Relaxed surfaces of BeZnAsI (P21/m)

Miller indices refer to the conventional cell with roughly a = 3.9 Å, b = 3.9 Å, c = 12.2 Å, beta = 90.1°. A slab's termination, or an adsorbate's site, needn't be the most stable one. Unless it was free, the lattice is the bulk crystal's, which may come from another functional.

A (001) slab (2 As, 2 Be, 2 I and 2 Zn atoms), relaxed in r2SCAN+rVV10:
8
Lattice="3.9173 0 0 0 3.9129 0 0 0 23.2698" pbc="T T F"
I 0.995 0.978 7.14
Zn 2.964 0.978 8.84
As 2.83 2.935 10.369
Be 0.885 2.935 11.524
Be 3.046 0.978 11.746
As 1.101 0.978 12.901
Zn 0.968 2.935 14.43
I 2.936 2.935 16.13

A (001) slab (4 As, 4 Be, 4 I and 4 Zn atoms), relaxed in r2SCAN+rVV10 with the first 10 atoms held:
16
Lattice="3.9173 0 0 0 3.9129 0 0 0 35.4223" pbc="T T F"
Be 0.89 2.935 11.522
Be 3.041 0.978 11.748
As 1.094 0.978 12.904
Zn 0.963 2.935 14.43
I 2.932 2.935 16.13
I 0.986 0.978 19.293
Zn 2.954 0.978 20.992
As 2.823 2.935 22.518
Be 0.876 2.935 23.674
Be 3.027 0.978 23.901
I 0.995 0.978 7.143
Zn 2.965 0.978 8.841
As 2.833 2.935 10.368
As 1.084 0.978 25.054
Zn 0.952 2.935 26.581
I 2.922 2.935 28.279
